Relaxed structures from a DFT study of these cases:
- bis(ethylcyclopentadienyl)ruthenium adsorbed on a full inhibitor layer of 1,2,4-triazole (bound by triazole → C2H3N3*; 3.8 per nm²) on bare Ru(0001)
- the reaction Ru(EtCp)2 → C14H17Ru* + H* (by C-H scission; Ru(EtCp)2 = bis(ethylcyclopentadienyl)ruthenium) at a full inhibitor layer of 1,2,4-triazole (bound by triazole → C2H3N3*; 3.8 per nm²) on bare Ru(0001)
- the reaction [C2H2N3]H* + Ru(EtCp)2 → [C2H2N3]Ru(EtCp)* + EtCpH (Ru(EtCp)2 = bis(ethylcyclopentadienyl)ruthenium) at a full inhibitor layer of 1,2,4-triazole (bound by triazole → C2H3N3*; 3.8 per nm²) on bare Ru(0001)
- bis(ethylcyclopentadienyl)ruthenium adsorbed on a full inhibitor layer of 1,2,4-triazole (bound by triazole → C2H3N3*; 3.8 per nm²), less one molecule per cell, on bare Ru(0001)
- the reaction Ru(EtCp)2 → C14H17Ru* + H* (by C-H scission; Ru(EtCp)2 = bis(ethylcyclopentadienyl)ruthenium) at a full inhibitor layer of 1,2,4-triazole (bound by triazole → C2H3N3*; 3.8 per nm²), less one molecule per cell, on bare Ru(0001)
- the reaction [C2H2N3]H* + Ru(EtCp)2 → [C2H2N3]Ru(EtCp)* + EtCpH (Ru(EtCp)2 = bis(ethylcyclopentadienyl)ruthenium) at a full inhibitor layer of 1,2,4-triazole (bound by triazole → C2H3N3*; 3.8 per nm²), less one molecule per cell, on bare Ru(0001)

They can include metastable forms and reference structures, such as a clean host or a free molecule. Learned potentials proposed many of the starting structures, and made any amorphous part.

A slab (C12H18N18Ru100), relaxed in r2SCAN+rVV10 with the first 50 atoms held:
148
Lattice="13.485 0 0 -6.7425 11.6784 0 0 0 25" pbc="T T F"
Ru 0 1.557 6
Ru 2.697 1.557 6
Ru 5.394 1.557 6
Ru 8.091 1.557 6
Ru 10.788 1.557 6
Ru -1.349 3.893 6
Ru 1.348 3.893 6
Ru 4.045 3.893 6
Ru 6.742 3.893 6
Ru 9.439 3.893 6
Ru -2.697 6.229 6
Ru 0 6.229 6
Ru 2.697 6.229 6
Ru 5.394 6.229 6
Ru 8.091 6.229 6
Ru -4.046 8.564 6
Ru -1.349 8.564 6
Ru 1.348 8.564 6
Ru 4.045 8.564 6
Ru 6.742 8.564 6
Ru -5.394 10.9 6
Ru -2.697 10.9 6
Ru 0 10.9 6
Ru 2.697 10.9 6
Ru 5.394 10.9 6
Ru 1.348 0.779 8.126
Ru 4.045 0.779 8.126
Ru 6.742 0.779 8.126
Ru 9.439 0.779 8.126
Ru 12.136 0.779 8.126
Ru 0 3.114 8.126
Ru 2.697 3.114 8.126
Ru 5.394 3.114 8.126
Ru 8.091 3.114 8.126
Ru 10.788 3.114 8.126
Ru -1.349 5.45 8.126
Ru 1.348 5.45 8.126
Ru 4.045 5.45 8.126
Ru 6.742 5.45 8.126
Ru 9.439 5.45 8.126
Ru -2.697 7.786 8.126
Ru 0 7.786 8.126
Ru 2.697 7.786 8.126
Ru 5.394 7.786 8.126
Ru 8.091 7.786 8.126
Ru -4.046 10.121 8.126
Ru -1.349 10.121 8.126
Ru 1.348 10.121 8.126
Ru 4.045 10.121 8.126
Ru 6.742 10.121 8.126
Ru 2.701 1.549 10.25
Ru 0 1.554 10.227
Ru 10.772 1.564 10.231
Ru -1.362 3.873 10.246
Ru 1.345 3.898 10.225
Ru 4.042 3.899 10.239
Ru 9.441 3.873 10.24
Ru 0.004 6.238 10.232
Ru 5.4 6.236 10.24
Ru 2.704 6.257 10.239
Ru 4.052 8.545 10.241
Ru -1.366 8.572 10.242
Ru 2.684 10.904 10.238
Ru 5.393 10.897 10.233
Ru 5.39 1.559 10.261
Ru 8.086 1.568 10.252
Ru 6.749 3.898 10.266
Ru -2.683 6.226 10.254
Ru 8.088 6.237 10.254
Ru -4.047 8.558 10.252
Ru 1.364 8.566 10.257
Ru 6.734 8.563 10.273
Ru -5.381 10.886 10.257
Ru -2.695 10.902 10.251
Ru -0.019 10.905 10.266
Ru 2.67 3.108 12.25
Ru 1.338 0.731 12.271
Ru 9.425 0.73 12.313
Ru 6.729 0.77 12.303
Ru 12.118 0.821 12.268
Ru 0.009 3.122 12.301
Ru 5.382 3.183 12.295
Ru -1.301 5.416 12.282
Ru 1.323 5.416 12.274
Ru 9.444 5.415 12.268
Ru 4.031 5.465 12.311
Ru 6.787 5.502 12.315
Ru 8.088 7.733 12.336
Ru -2.661 7.785 12.327
Ru -0.02 7.811 12.27
Ru -4.057 10.081 12.345
Ru -1.341 10.14 12.282
Ru 1.306 10.133 12.271
Ru 4.012 10.119 12.264
Ru 6.758 10.18 12.304
Ru 4.017 0.807 12.386
Ru 8.033 3.059 12.36
Ru 10.747 3.13 12.37
Ru 2.62 7.771 12.398
Ru 5.343 7.852 12.377
N 0.465 4.553 13.891
N 7.537 6.641 14.153
N -6.2 11.235 14.203
N 9.365 0.314 14.334
N 12.26 1.003 14.304
N 7.654 2.574 14.296
N 2.191 2.95 14.252
N 5.558 3.616 14.327
N 9.355 5.25 14.318
N -0.052 7.781 14.323
N 5.323 8.221 14.345
N 3.936 10.108 14.315
N 3.59 1.122 14.428
N 10.761 3.384 14.355
N 4.095 5.374 14.356
N 2.28 7.615 14.353
N -2.336 7.985 14.354
N -4.248 9.942 14.354
C 0.965 3.527 14.556
H 6.778 7.13 14.661
H 11.698 1.712 14.793
C 13.176 0.337 14.914
H 8.842 1.019 14.865
C 6.625 2.982 14.932
C 8.377 5.911 14.892
H 3.613 6.112 14.874
H -3.125 8.394 14.866
C -5.224 10.523 14.91
C 2.738 1.957 14.969
C 10.118 4.286 14.975
C 4.856 4.544 14.994
C 1.166 7.662 14.966
C -1.197 7.939 14.988
C 4.664 9.125 14.957
C 3.239 11.035 14.975
H 3.901 0.398 15.065
H 0.435 3.142 15.435
H -0.168 0.412 15.997
H 2.438 1.838 16.015
H 6.555 2.868 16.027
H 8.221 5.828 15.972
H -5.367 10.5 16.004
H 10.103 4.341 16.073
H 4.987 4.616 16.079
H 1.118 7.595 16.063
H -1.162 8.07 16.074
H 4.655 9.172 16.056
H 3.195 10.98 16.067

A slab (C26H36N18Ru101), relaxed in r2SCAN+rVV10 with the first 50 atoms held:
181
Lattice="13.485 0 0 -6.7425 11.6784 0 0 0 30" pbc="T T F"
Ru 0 1.557 6
Ru 2.697 1.557 6
Ru 5.394 1.557 6
Ru 8.091 1.557 6
Ru 10.788 1.557 6
Ru -1.349 3.893 6
Ru 1.348 3.893 6
Ru 4.045 3.893 6
Ru 6.742 3.893 6
Ru 9.439 3.893 6
Ru -2.697 6.229 6
Ru 0 6.229 6
Ru 2.697 6.229 6
Ru 5.394 6.229 6
Ru 8.091 6.229 6
Ru -4.046 8.564 6
Ru -1.349 8.564 6
Ru 1.348 8.564 6
Ru 4.045 8.564 6
Ru 6.742 8.564 6
Ru -5.394 10.9 6
Ru -2.697 10.9 6
Ru 0 10.9 6
Ru 2.697 10.9 6
Ru 5.394 10.9 6
Ru 1.348 0.779 8.126
Ru 4.045 0.779 8.126
Ru 6.742 0.779 8.126
Ru 9.439 0.779 8.126
Ru 12.136 0.779 8.126
Ru 0 3.114 8.126
Ru 2.697 3.114 8.126
Ru 5.394 3.114 8.126
Ru 8.091 3.114 8.126
Ru 10.788 3.114 8.126
Ru -1.349 5.45 8.126
Ru 1.348 5.45 8.126
Ru 4.045 5.45 8.126
Ru 6.742 5.45 8.126
Ru 9.439 5.45 8.126
Ru -2.697 7.786 8.126
Ru 0 7.786 8.126
Ru 2.697 7.786 8.126
Ru 5.394 7.786 8.126
Ru 8.091 7.786 8.126
Ru -4.046 10.121 8.126
Ru -1.349 10.121 8.126
Ru 1.348 10.121 8.126
Ru 4.045 10.121 8.126
Ru 6.742 10.121 8.126
Ru -0.003 1.549 10.226
Ru 10.773 1.568 10.237
Ru 1.352 3.894 10.239
Ru 6.731 3.891 10.246
Ru 0.001 6.239 10.232
Ru 5.397 6.238 10.233
Ru 8.095 6.239 10.249
Ru 2.715 6.252 10.24
Ru 4.055 8.537 10.24
Ru -1.362 8.57 10.245
Ru -2.697 10.901 10.239
Ru -0.003 10.902 10.247
Ru 2.682 10.908 10.243
Ru 5.401 10.9 10.225
Ru 2.693 1.564 10.255
Ru 5.391 1.553 10.256
Ru 8.073 1.551 10.257
Ru -1.371 3.877 10.252
Ru 4.024 3.9 10.253
Ru 9.45 3.89 10.263
Ru -2.689 6.229 10.26
Ru -4.045 8.557 10.252
Ru 1.369 8.569 10.268
Ru 6.736 8.563 10.269
Ru -5.383 10.886 10.262
Ru 1.338 0.731 12.29
Ru 9.411 0.728 12.318
Ru 4.022 0.76 12.283
Ru 12.094 0.812 12.275
Ru -0.022 3.113 12.276
Ru 2.638 3.101 12.348
Ru 5.349 3.137 12.279
Ru 8.073 3.133 12.269
Ru -1.286 5.413 12.321
Ru 1.313 5.44 12.262
Ru 4.056 5.446 12.332
Ru 6.751 5.448 12.252
Ru 9.447 5.444 12.276
Ru 8.098 7.732 12.341
Ru -2.642 7.804 12.334
Ru -0.006 7.816 12.271
Ru -4.04 10.112 12.341
Ru 4.04 10.1 12.255
Ru -1.346 10.155 12.272
Ru 1.352 10.181 12.327
Ru 6.764 10.179 12.308
Ru 6.656 0.853 12.398
Ru 10.719 3.122 12.388
Ru 2.633 7.761 12.401
Ru 5.376 7.832 12.392
N 0.226 4.693 13.787
N 2.109 11.357 14.135
N -6.178 11.302 14.178
N 12.177 0.937 14.322
N 1.868 3.061 14.319
N 5.399 3.273 14.334
N 9.286 5.291 14.32
N 7.977 7.186 14.345
N -0.015 7.837 14.322
N -2.294 8.102 14.348
N 3.938 9.992 14.301
N -4.15 10.133 14.349
N 6.683 1.308 14.354
N 10.45 3.247 14.364
N 4.256 5.265 14.373
N 2.308 7.56 14.355
N 5.415 8.192 14.361
C 0.649 3.662 14.519
H 8.106 0.178 14.648
H 2.836 1.28 14.774
H 11.568 1.577 14.843
H -3.07 8.547 14.849
C 13.154 0.339 14.91
H 3.86 6.025 14.926
H 7.229 7.67 14.854
C 2.958 10.642 14.877
C -5.142 10.69 14.901
C 6.162 2.307 14.958
C 9.827 4.188 14.961
C 4.865 4.306 15.005
C 8.515 6.17 14.966
C 1.198 7.666 14.967
C -1.151 8.065 14.979
C 4.734 9.073 14.971
C 2.291 2.116 15.247
H 0.055 3.298 15.361
H -0.156 0.421 15.982
H 6.316 2.452 16.037
H 8.313 6.007 16.029
H 2.808 10.567 15.958
H -5.244 10.756 15.994
H 9.682 4.176 16.051
H 4.942 4.317 16.096
H 1.144 7.607 16.065
H -1.109 8.252 16.055
H 4.728 9.149 16.069
N 2.084 2.145 16.499
H 4.953 0.706 16.581
H -3.166 10.11 16.649
H -0.02 5.23 16.667
H -1.564 6.05 16.883
H -2.003 3.65 16.957
H 12.246 1.302 17.396
C -0.831 5.407 17.376
C 4.638 0.763 17.615
C -3.115 10.051 17.741
C -1.492 4.1 17.811
H -4.468 8.368 17.825
H -2.23 9.442 17.975
C -0.543 1.771 18.084
H -5.25 9.932 18.078
Ru 2.62 1.506 18.176
H -0.422 5.952 18.23
H 5.354 2.77 18.277
C -4.352 9.35 18.288
C -2.868 11.422 18.284
C -0.565 3.082 18.38
C 4.842 1.846 18.501
H -2.27 4.339 18.552
C 0.526 1.072 18.801
H 0.444 0.022 19.056
H 1.186 4.168 19.069
C 0.499 3.383 19.404
H -4.29 9.204 19.368
C 3.633 0.228 19.616
C 1.176 2.036 19.634
C 4.209 1.527 19.738
H 0.054 3.75 20.34
H -3.656 11.381 20.385
H 1.531 1.801 20.632
H 4.176 2.159 20.611

A slab (C19H26N18Ru101), relaxed in r2SCAN+rVV10 with the first 50 atoms held:
164
Lattice="13.485 0 0 -6.7425 11.6784 0 0 0 30" pbc="T T F"
Ru 0 1.557 6
Ru 2.697 1.557 6
Ru 5.394 1.557 6
Ru 8.091 1.557 6
Ru 10.788 1.557 6
Ru -1.349 3.893 6
Ru 1.348 3.893 6
Ru 4.045 3.893 6
Ru 6.742 3.893 6
Ru 9.439 3.893 6
Ru -2.697 6.229 6
Ru 0 6.229 6
Ru 2.697 6.229 6
Ru 5.394 6.229 6
Ru 8.091 6.229 6
Ru -4.046 8.564 6
Ru -1.349 8.564 6
Ru 1.348 8.564 6
Ru 4.045 8.564 6
Ru 6.742 8.564 6
Ru -5.394 10.9 6
Ru -2.697 10.9 6
Ru 0 10.9 6
Ru 2.697 10.9 6
Ru 5.394 10.9 6
Ru 1.348 0.779 8.126
Ru 4.045 0.779 8.126
Ru 6.742 0.779 8.126
Ru 9.439 0.779 8.126
Ru 12.136 0.779 8.126
Ru 0 3.114 8.126
Ru 2.697 3.114 8.126
Ru 5.394 3.114 8.126
Ru 8.091 3.114 8.126
Ru 10.788 3.114 8.126
Ru -1.349 5.45 8.126
Ru 1.348 5.45 8.126
Ru 4.045 5.45 8.126
Ru 6.742 5.45 8.126
Ru 9.439 5.45 8.126
Ru -2.697 7.786 8.126
Ru 0 7.786 8.126
Ru 2.697 7.786 8.126
Ru 5.394 7.786 8.126
Ru 8.091 7.786 8.126
Ru -4.046 10.121 8.126
Ru -1.349 10.121 8.126
Ru 1.348 10.121 8.126
Ru 4.045 10.121 8.126
Ru 6.742 10.121 8.126
Ru -0.003 1.546 10.225
Ru 10.773 1.566 10.235
Ru -1.373 3.877 10.245
Ru 1.353 3.894 10.233
Ru 6.731 3.892 10.248
Ru 0.001 6.241 10.23
Ru 5.398 6.238 10.236
Ru 8.094 6.238 10.25
Ru 2.719 6.25 10.238
Ru 4.056 8.537 10.24
Ru -1.361 8.57 10.244
Ru -2.699 10.9 10.239
Ru -0.001 10.901 10.246
Ru 2.684 10.908 10.244
Ru 5.402 10.897 10.225
Ru 2.693 1.567 10.262
Ru 5.393 1.554 10.258
Ru 8.073 1.551 10.258
Ru 4.024 3.898 10.26
Ru 9.449 3.889 10.261
Ru -2.693 6.231 10.254
Ru -4.045 8.557 10.251
Ru 1.37 8.567 10.266
Ru 6.738 8.564 10.271
Ru -5.383 10.887 10.265
Ru 1.334 0.735 12.297
Ru 9.408 0.729 12.322
Ru 4.02 0.765 12.284
Ru 12.092 0.808 12.273
Ru -0.018 3.102 12.271
Ru 5.354 3.132 12.284
Ru 8.073 3.136 12.269
Ru -1.289 5.418 12.315
Ru 1.317 5.445 12.257
Ru 4.063 5.443 12.338
Ru 6.754 5.448 12.257
Ru 9.452 5.442 12.276
Ru 8.101 7.73 12.343
Ru -2.641 7.802 12.332
Ru -0.005 7.818 12.27
Ru -4.038 10.113 12.34
Ru 4.039 10.099 12.255
Ru -1.346 10.151 12.27
Ru 1.353 10.178 12.325
Ru 6.768 10.177 12.315
Ru 6.66 0.846 12.393
Ru 2.636 3.098 12.359
Ru 10.72 3.12 12.383
Ru 2.635 7.757 12.401
Ru 5.377 7.834 12.392
N 0.18 4.701 13.736
N 2.094 11.343 14.135
N -6.162 11.334 14.183
N 12.151 0.906 14.316
N 1.836 3.109 14.348
N 5.389 3.232 14.341
N 9.328 5.301 14.327
N 7.984 7.171 14.345
N -0.018 7.818 14.322
N -2.296 8.091 14.347
N 3.93 9.986 14.302
N -4.127 10.178 14.335
N 6.598 1.223 14.358
N 10.501 3.268 14.351
C 0.543 3.623 14.439
N 4.295 5.253 14.377
N 2.306 7.546 14.352
N 5.417 8.196 14.36
H 8.075 0.138 14.65
H 11.536 1.541 14.834
C 13.142 0.342 14.912
H 3.915 6.018 14.934
H 7.237 7.652 14.857
H -3.07 8.522 14.859
C 2.943 10.627 14.878
C -5.103 10.751 14.901
C 6.063 2.205 14.977
C 9.914 4.219 14.966
C 4.874 4.275 15.011
C 8.552 6.174 14.973
C 1.195 7.64 14.965
C -1.157 8.025 14.983
C 4.73 9.07 14.972
H 3.209 1.77 15.109
H -0.103 3.244 15.23
C 2.26 2.27 15.34
H -0.174 0.45 15.986
H 8.368 6.024 16.041
H 2.787 10.542 15.957
H -5.171 10.848 15.993
H 6.117 2.277 16.073
H 9.846 4.226 16.065
H 4.944 4.282 16.102
H 1.142 7.561 16.062
H -1.122 8.172 16.066
H 4.72 9.143 16.07
N 1.666 2.045 16.459
H 10.014 1.794 16.978
H 11.62 2.531 16.991
H 4.919 11.668 17.262
C 10.895 1.98 17.596
C 11.498 0.675 18.1
Ru 1.1 1.729 18.175
H 7.173 10.648 18.306
H 10.596 2.623 18.426
H 10.781 0.169 18.761
C 12.782 0.838 18.849
C -6.354 11.568 18.874
C 1.373 0.356 19.805
C -0.37 1.883 19.774
H -0.961 2.763 19.975
H -4.432 11.554 20.042
C 0.898 1.586 20.346
H 1.442 2.22 21.029

A slab (C24H33N15Ru101), relaxed in r2SCAN+rVV10 with the first 50 atoms held:
173
Lattice="13.485 0 0 -6.7425 11.6784 0 0 0 30" pbc="T T F"
Ru 0 1.557 6
Ru 2.697 1.557 6
Ru 5.394 1.557 6
Ru 8.091 1.557 6
Ru 10.788 1.557 6
Ru -1.349 3.893 6
Ru 1.348 3.893 6
Ru 4.045 3.893 6
Ru 6.742 3.893 6
Ru 9.439 3.893 6
Ru -2.697 6.229 6
Ru 0 6.229 6
Ru 2.697 6.229 6
Ru 5.394 6.229 6
Ru 8.091 6.229 6
Ru -4.046 8.564 6
Ru -1.349 8.564 6
Ru 1.348 8.564 6
Ru 4.045 8.564 6
Ru 6.742 8.564 6
Ru -5.394 10.9 6
Ru -2.697 10.9 6
Ru 0 10.9 6
Ru 2.697 10.9 6
Ru 5.394 10.9 6
Ru 1.348 0.779 8.126
Ru 4.045 0.779 8.126
Ru 6.742 0.779 8.126
Ru 9.439 0.779 8.126
Ru 12.136 0.779 8.126
Ru 0 3.114 8.126
Ru 2.697 3.114 8.126
Ru 5.394 3.114 8.126
Ru 8.091 3.114 8.126
Ru 10.788 3.114 8.126
Ru -1.349 5.45 8.126
Ru 1.348 5.45 8.126
Ru 4.045 5.45 8.126
Ru 6.742 5.45 8.126
Ru 9.439 5.45 8.126
Ru -2.697 7.786 8.126
Ru 0 7.786 8.126
Ru 2.697 7.786 8.126
Ru 5.394 7.786 8.126
Ru 8.091 7.786 8.126
Ru -4.046 10.121 8.126
Ru -1.349 10.121 8.126
Ru 1.348 10.121 8.126
Ru 4.045 10.121 8.126
Ru 6.742 10.121 8.126
Ru 0.001 1.558 10.243
Ru 10.774 1.568 10.24
Ru 4.024 3.9 10.24
Ru 6.733 3.894 10.245
Ru -2.69 6.232 10.235
Ru 0.002 6.224 10.242
Ru 5.39 6.238 10.237
Ru 8.093 6.242 10.247
Ru 4.051 8.535 10.241
Ru -4.048 8.56 10.249
Ru -1.36 8.566 10.244
Ru -2.701 10.902 10.237
Ru -0.003 10.9 10.248
Ru 2.682 10.909 10.244
Ru 5.402 10.903 10.229
Ru 2.689 1.562 10.254
Ru 5.394 1.552 10.254
Ru 8.075 1.554 10.258
Ru -1.36 3.875 10.252
Ru 1.34 3.889 10.262
Ru 9.454 3.889 10.258
Ru 2.698 6.247 10.254
Ru 1.364 8.566 10.269
Ru 6.738 8.568 10.271
Ru -5.386 10.897 10.259
Ru 9.404 0.731 12.322
Ru 1.342 0.763 12.336
Ru 4.012 0.771 12.281
Ru 12.101 0.821 12.283
Ru 0.017 3.128 12.296
Ru 2.646 3.104 12.279
Ru 5.349 3.127 12.276
Ru 8.078 3.139 12.268
Ru -1.312 5.422 12.27
Ru 1.336 5.419 12.276
Ru 4.049 5.427 12.33
Ru 9.455 5.446 12.273
Ru 6.756 5.452 12.257
Ru 8.097 7.731 12.34
Ru -2.647 7.803 12.332
Ru -0.01 7.782 12.271
Ru -4.048 10.118 12.342
Ru -1.349 10.147 12.27
Ru 4.039 10.099 12.254
Ru 1.35 10.178 12.326
Ru 6.764 10.187 12.312
Ru 6.657 0.845 12.391
Ru 10.747 3.134 12.379
Ru 2.634 7.761 12.406
Ru 5.373 7.839 12.387
N 2.08 11.335 14.134
N -6.151 11.365 14.195
N 12.186 0.969 14.326
N 5.362 3.208 14.333
N 9.309 5.283 14.322
N 7.913 7.112 14.319
N -0.036 7.777 14.324
N -2.305 8.114 14.343
N 3.924 9.987 14.301
N -4.169 10.119 14.344
N 6.577 1.202 14.362
N 10.519 3.271 14.358
N 4.247 5.218 14.363
N 2.291 7.487 14.355
N 5.407 8.194 14.361
H 8.062 0.128 14.649
H 11.562 1.601 14.839
H 7.141 7.578 14.815
H -3.074 8.59 14.834
C 13.152 0.367 14.928
H 0.233 3.366 14.9
H 3.878 5.994 14.913
C 2.935 10.624 14.876
C -5.145 10.691 14.908
C 6.029 2.178 14.977
C 4.842 4.247 15.001
C 9.887 4.199 14.965
C 8.493 6.127 14.955
C 1.175 7.593 14.966
C -1.168 8.039 14.981
C 4.727 9.074 14.972
H 1.429 4.513 15.436
H 3.17 2.359 15.504
C 0.653 3.835 15.81
H -0.874 5.356 15.822
H -0.208 0.412 16.011
H 8.284 5.963 16.017
H 2.781 10.542 15.956
H -5.268 10.694 15.999
H 6.059 2.248 16.075
H 4.893 4.248 16.09
H 9.772 4.19 16.059
H 1.12 7.528 16.063
H -1.125 8.22 16.059
H 4.727 9.155 16.068
C 2.529 2.119 16.34
C -0.453 4.612 16.503
C 1.285 2.763 16.634
H -1.269 3.951 16.801
H 3.089 6.075 16.904
H 3.593 0.406 17.308
C 2.746 1.076 17.29
H -0.079 5.12 17.396
C 0.734 2.103 17.783
H 3.194 8.387 17.833
C 2.81 6.255 17.946
H 1.725 6.395 17.948
H 5.178 4.453 18.09
C 1.631 1.06 18.184
H -0.199 2.351 18.267
Ru 2.631 2.976 18.36
H 4.578 7.439 18.389
C 3.491 7.531 18.443
C 4.338 4.285 18.747
C 3.134 5.062 18.783
H 1.493 0.389 19.019
H 3.224 7.738 19.481
C 4.27 3.286 19.766
C 2.331 4.535 19.845
H 5.027 2.548 19.984
H 1.356 4.903 20.13
C 3.026 3.443 20.448
H 2.671 2.838 21.268

A slab (C24H33N15Ru101), relaxed in r2SCAN+rVV10 with the first 50 atoms held:
173
Lattice="13.485 0 0 -6.7425 11.6784 0 0 0 30" pbc="T T F"
Ru 0 1.557 6
Ru 2.697 1.557 6
Ru 5.394 1.557 6
Ru 8.091 1.557 6
Ru 10.788 1.557 6
Ru -1.349 3.893 6
Ru 1.348 3.893 6
Ru 4.045 3.893 6
Ru 6.742 3.893 6
Ru 9.439 3.893 6
Ru -2.697 6.229 6
Ru 0 6.229 6
Ru 2.697 6.229 6
Ru 5.394 6.229 6
Ru 8.091 6.229 6
Ru -4.046 8.564 6
Ru -1.349 8.564 6
Ru 1.348 8.564 6
Ru 4.045 8.564 6
Ru 6.742 8.564 6
Ru -5.394 10.9 6
Ru -2.697 10.9 6
Ru 0 10.9 6
Ru 2.697 10.9 6
Ru 5.394 10.9 6
Ru 1.348 0.779 8.126
Ru 4.045 0.779 8.126
Ru 6.742 0.779 8.126
Ru 9.439 0.779 8.126
Ru 12.136 0.779 8.126
Ru 0 3.114 8.126
Ru 2.697 3.114 8.126
Ru 5.394 3.114 8.126
Ru 8.091 3.114 8.126
Ru 10.788 3.114 8.126
Ru -1.349 5.45 8.126
Ru 1.348 5.45 8.126
Ru 4.045 5.45 8.126
Ru 6.742 5.45 8.126
Ru 9.439 5.45 8.126
Ru -2.697 7.786 8.126
Ru 0 7.786 8.126
Ru 2.697 7.786 8.126
Ru 5.394 7.786 8.126
Ru 8.091 7.786 8.126
Ru -4.046 10.121 8.126
Ru -1.349 10.121 8.126
Ru 1.348 10.121 8.126
Ru 4.045 10.121 8.126
Ru 6.742 10.121 8.126
Ru 0.004 1.558 10.243
Ru 10.767 1.557 10.237
Ru -1.336 3.894 10.217
Ru 4.023 3.898 10.241
Ru 6.718 3.9 10.242
Ru 9.452 3.897 10.222
Ru -2.687 6.231 10.238
Ru 0.002 6.228 10.236
Ru 5.385 6.241 10.246
Ru 4.047 8.545 10.243
Ru -4.05 8.559 10.25
Ru -1.364 8.562 10.243
Ru -2.706 10.9 10.234
Ru 5.392 10.903 10.235
Ru 8.082 1.539 10.265
Ru 2.684 1.557 10.258
Ru 5.398 1.555 10.254
Ru 1.342 3.885 10.259
Ru 2.698 6.248 10.254
Ru 8.103 6.235 10.252
Ru 1.365 8.567 10.267
Ru 6.741 8.563 10.273
Ru -5.389 10.896 10.259
Ru -0.001 10.9 10.251
Ru 2.678 10.925 10.261
Ru 1.324 0.754 12.346
Ru 4.005 0.772 12.277
Ru 12.115 0.802 12.292
Ru -0.018 3.128 12.289
Ru 2.646 3.098 12.277
Ru 5.338 3.116 12.276
Ru 8.079 3.144 12.27
Ru 10.777 3.101 12.284
Ru -1.331 5.401 12.267
Ru 1.327 5.416 12.274
Ru 4.037 5.415 12.334
Ru 9.467 5.411 12.292
Ru 6.755 5.469 12.273
Ru 8.096 7.714 12.348
Ru -2.657 7.788 12.334
Ru -0.018 7.784 12.267
Ru -4.056 10.107 12.34
Ru -1.362 10.132 12.265
Ru 4.02 10.112 12.281
Ru 1.336 10.181 12.315
Ru 6.757 10.17 12.307
Ru 6.622 0.814 12.388
Ru 2.628 7.751 12.404
Ru 5.352 7.849 12.374
Ru 9.387 0.775 12.533
N 9.59 2.598 13.795
N 7.659 6.79 14.214
N 1.948 11.182 14.172
N -6.15 11.341 14.206
N 5.226 3.09 14.332
N 8.947 4.849 14.26
N 2.267 7.437 14.348
N -0.056 7.755 14.318
N -2.325 8.072 14.348
N 3.87 9.945 14.327
N -4.186 10.065 14.339
N 12.16 0.892 14.356
N 6.324 1.009 14.364
C 8.77 3.465 14.407
N 4.17 5.134 14.373
N 5.377 8.174 14.36
H 0.253 3.233 14.747
H 6.86 7.275 14.675
H 1.165 11.604 14.691
C 7.989 5.643 14.771
H -3.1 8.529 14.844
H 11.464 1.346 14.935
H 3.769 5.891 14.929
C 2.838 10.503 14.909
C -5.16 10.632 14.908
C 13.115 0.26 14.951
C 5.755 1.978 14.973
C 4.674 4.11 15.006
C 1.15 7.553 14.956
C -1.189 7.995 14.983
C 4.695 9.039 14.987
H 8.073 3.116 15.173
H -1.086 5.176 15.426
H 1.283 4.443 15.453
H 2.957 2.153 15.652
C 0.488 3.731 15.709
H 7.443 5.306 15.659
H 13.181 0.202 16.039
H 2.672 10.376 15.982
H -5.301 10.597 15.997
H 5.665 1.984 16.072
H 4.625 4.052 16.096
H 1.092 7.488 16.052
H -1.145 8.152 16.064
H 4.702 9.11 16.084
C -0.755 4.462 16.185
H -1.584 3.769 16.353
C 2.255 1.982 16.456
C 1.021 2.687 16.634
H 2.794 5.927 16.878
H -0.57 5.002 17.118
C 2.363 0.977 17.466
H 3.18 0.279 17.577
H 2.892 8.277 17.673
C 0.37 2.109 17.775
C 2.484 6.159 17.902
H 1.398 6.29 17.866
H -0.579 2.423 18.184
H 4.832 4.348 18.152
C 1.192 1.051 18.284
Ru 2.267 2.924 18.433
H 4.237 7.358 18.355
C 3.15 7.46 18.351
C 3.983 4.215 18.807
C 2.788 5.006 18.799
H 0.972 0.431 19.14
H 2.835 7.735 19.359
C 3.886 3.248 19.856
C 1.959 4.523 19.865
H 4.626 2.504 20.107
H 0.982 4.909 20.119
C 2.631 3.441 20.513
H 2.254 2.863 21.343
